Relaxed surfaces of LiAu6Zn2 (P42/mnm)

Miller indices refer to the conventional cell with roughly a = 8.4 Å, c = 4.3 Å. A slab's termination, or an adsorbate's site, needn't be the most stable one. Unless it was free, the lattice is the bulk crystal's, which may come from another functional.

A (301) slab with OH added as an adsorbate (48 Au, 1 H, 8 Li, 1 O and 16 Zn atoms), relaxed in RPBE with the first 36 atoms held:
74
Lattice="8.4889 0 0 0 15.3265 0 0 0 21.6829" pbc="T T F"
Li 8.481 7.013 5.755
Li 4.252 14.677 5.755
Au 4.285 4.486 5.929
Au 8.448 12.149 5.929
Au 0.095 1.965 6.019
Zn 5.82 2.119 5.969
Au 7.181 4.522 6.009
Au 5.691 7.102 5.972
Au 4.149 9.628 6.019
Zn 6.914 9.782 5.969
Au 5.553 12.186 6.009
Au 7.043 14.766 5.972
Au 3.039 1.872 6.106
Au 2.71 6.98 6.133
Au 1.206 9.535 6.106
Au 1.535 14.643 6.133
Zn 1.576 4.354 6.215
Zn 2.669 12.017 6.215
Au 5.36 0.499 8.086
Au 7.374 8.162 8.086
Li 4.239 2.979 8.241
Zn 5.832 5.563 8.236
Li 0.006 10.642 8.241
Zn 6.901 13.226 8.236
Au 0.201 5.571 8.259
Au 4.043 13.235 8.259
Zn 2.637 0.376 8.391
Zn 1.608 8.04 8.391
Au 7.007 2.904 8.479
Au 5.727 10.567 8.479
Au 1.523 2.895 8.638
Au 2.721 10.559 8.638
Au 8.342 0.321 8.655
Au 3.149 5.373 8.679
Au 4.391 7.984 8.655
Au 1.095 13.036 8.679
Au 4.054 1.501 10.527
Au 5.327 4.08 10.503
Au 0.25 9.12 10.476
Au 7.018 6.516 10.558
Au 7.368 11.715 10.553
Au 5.709 14.181 10.622
Zn 5.908 9.044 10.745
Au 2.742 14.258 10.702
Zn 6.822 1.405 10.784
Au 1.528 6.557 10.758
Li 4.276 6.469 10.942
Zn 1.598 11.532 10.936
Li 8.457 14.137 10.931
Zn 2.637 3.912 10.972
Au 8.27 3.871 10.965
Au 4.487 11.565 11.033
Au 1.073 1.309 11.128
Au 3.248 8.982 11.184
Au 7.221 9.84 12.916
Zn 6.94 5.093 13.048
Au 5.792 2.488 13.082
Au 5.505 7.521 13.074
Au 2.758 12.685 13.116
Au 7.268 15.267 13.088
Au 1.347 4.891 13.244
Au 1.558 9.961 13.24
Au 8.437 12.603 13.177
Zn 5.76 12.96 13.204
Au 4.274 15.253 13.205
Au 2.777 2.391 13.277
Au 4.234 4.962 13.297
Zn 2.72 7.315 13.26
Zn 1.536 15.074 13.263
Au 8.476 7.344 13.38
Li 0 2.443 13.489
Li 4.403 10.17 13.752
O 5.15 11.646 14.558
H 5.218 11.971 15.468

A (301) slab with H2O added as an adsorbate (48 Au, 2 H, 8 Li, 1 O and 16 Zn atoms), relaxed in RPBE with the first 36 atoms held:
75
Lattice="8.4889 0 0 0 15.3265 0 0 0 21.6829" pbc="T T F"
Li 8.481 7.013 5.755
Li 4.252 14.677 5.755
Au 4.285 4.486 5.929
Au 8.448 12.149 5.929
Au 0.095 1.965 6.019
Zn 5.82 2.119 5.969
Au 7.181 4.522 6.009
Au 5.691 7.102 5.972
Au 4.149 9.628 6.019
Zn 6.914 9.782 5.969
Au 5.553 12.186 6.009
Au 7.043 14.766 5.972
Au 3.039 1.872 6.106
Au 2.71 6.98 6.133
Au 1.206 9.535 6.106
Au 1.535 14.643 6.133
Zn 1.576 4.354 6.215
Zn 2.669 12.017 6.215
Au 5.36 0.499 8.086
Au 7.374 8.162 8.086
Li 4.239 2.979 8.241
Zn 5.832 5.563 8.236
Li 0.006 10.642 8.241
Zn 6.901 13.226 8.236
Au 0.201 5.571 8.259
Au 4.043 13.235 8.259
Zn 2.637 0.376 8.391
Zn 1.608 8.04 8.391
Au 7.007 2.904 8.479
Au 5.727 10.567 8.479
Au 1.523 2.895 8.638
Au 2.721 10.559 8.638
Au 8.342 0.321 8.655
Au 3.149 5.373 8.679
Au 4.391 7.984 8.655
Au 1.095 13.036 8.679
Au 5.327 4.073 10.513
Au 0.199 9.13 10.523
Au 7.439 11.757 10.5
Au 4.085 1.465 10.551
Au 7.008 6.521 10.567
Au 5.738 14.21 10.553
Au 1.509 6.556 10.737
Au 2.757 14.23 10.722
Zn 6.864 1.394 10.809
Zn 5.893 9.021 10.752
Li 4.264 6.47 10.941
Zn 2.645 3.903 10.981
Au 8.258 3.858 10.977
Zn 1.646 11.574 10.955
Li 8.483 14.148 10.973
Au 1.111 1.306 11.121
Au 4.559 11.481 11.087
Au 3.179 8.974 11.18
Zn 6.927 5.133 13.035
Au 6.992 10.087 12.979
Zn 5.839 12.893 13.005
Au 5.774 2.45 13.08
Au 5.475 7.559 13.073
Au 7.293 15.269 13.133
Au 1.312 4.93 13.226
Zn 2.68 7.306 13.241
Au 1.428 10.037 13.216
Au 2.899 12.644 13.184
Au 2.793 2.352 13.265
Au 4.219 4.952 13.278
Au 8.424 7.481 13.279
Au 0.014 12.635 13.305
Zn 1.583 15.038 13.266
Au 4.327 15.167 13.325
Li 0.01 2.444 13.474
Li 4.235 10.074 13.788
O 4.467 10.383 15.741
H 5.387 10.404 16.054
H 4.057 11.193 16.089

A (301) slab (48 Au, 8 Li and 16 Zn atoms), relaxed in RPBE with the first 36 atoms held:
72
Lattice="8.4889 0 0 0 15.3265 0 0 0 21.6829" pbc="T T F"
Li 8.481 7.013 5.755
Li 4.252 14.677 5.755
Au 4.285 4.486 5.929
Au 8.448 12.149 5.929
Au 0.095 1.965 6.019
Zn 5.82 2.119 5.969
Au 7.181 4.522 6.009
Au 5.691 7.102 5.972
Au 4.149 9.628 6.019
Zn 6.914 9.782 5.969
Au 5.553 12.186 6.009
Au 7.043 14.766 5.972
Au 3.039 1.872 6.106
Au 2.71 6.98 6.133
Au 1.206 9.535 6.106
Au 1.535 14.643 6.133
Zn 1.576 4.354 6.215
Zn 2.669 12.017 6.215
Au 5.36 0.499 8.086
Au 7.374 8.162 8.086
Li 4.239 2.979 8.241
Zn 5.832 5.563 8.236
Li 0.006 10.642 8.241
Zn 6.901 13.226 8.236
Au 0.201 5.571 8.259
Au 4.043 13.235 8.259
Zn 2.637 0.376 8.391
Zn 1.608 8.04 8.391
Au 7.007 2.904 8.479
Au 5.727 10.567 8.479
Au 1.523 2.895 8.638
Au 2.721 10.559 8.638
Au 8.342 0.321 8.655
Au 3.149 5.373 8.679
Au 4.391 7.984 8.655
Au 1.095 13.036 8.679
Au 4.073 1.469 10.539
Au 5.314 4.087 10.507
Au 0.168 9.131 10.537
Au 7.421 11.751 10.505
Au 6.985 6.545 10.568
Au 5.744 14.209 10.566
Au 1.491 6.554 10.733
Au 2.75 14.221 10.732
Zn 6.858 1.394 10.795
Zn 5.873 9.052 10.792
Zn 2.631 3.91 10.979
Au 8.239 3.864 10.984
Li 4.25 6.481 10.958
Au 4.501 11.521 10.99
Zn 1.614 11.572 10.978
Li 8.481 14.145 10.959
Au 1.099 1.306 11.126
Au 3.137 8.969 11.118
Zn 6.901 5.152 13.021
Au 6.959 10.118 13.05
Zn 5.824 12.818 13.024
Au 5.765 2.457 13.051
Au 5.442 7.589 13.11
Au 7.281 15.251 13.106
Au 2.789 2.359 13.248
Au 1.305 4.949 13.216
Au 1.443 10.017 13.244
Au 2.934 12.612 13.21
Au 4.201 4.971 13.282
Zn 2.658 7.355 13.251
Au 8.394 7.491 13.27
Au 0.036 12.633 13.278
Zn 1.577 15.013 13.251
Au 4.328 15.159 13.266
Li 0.002 2.443 13.477
Li 4.23 10.102 13.468
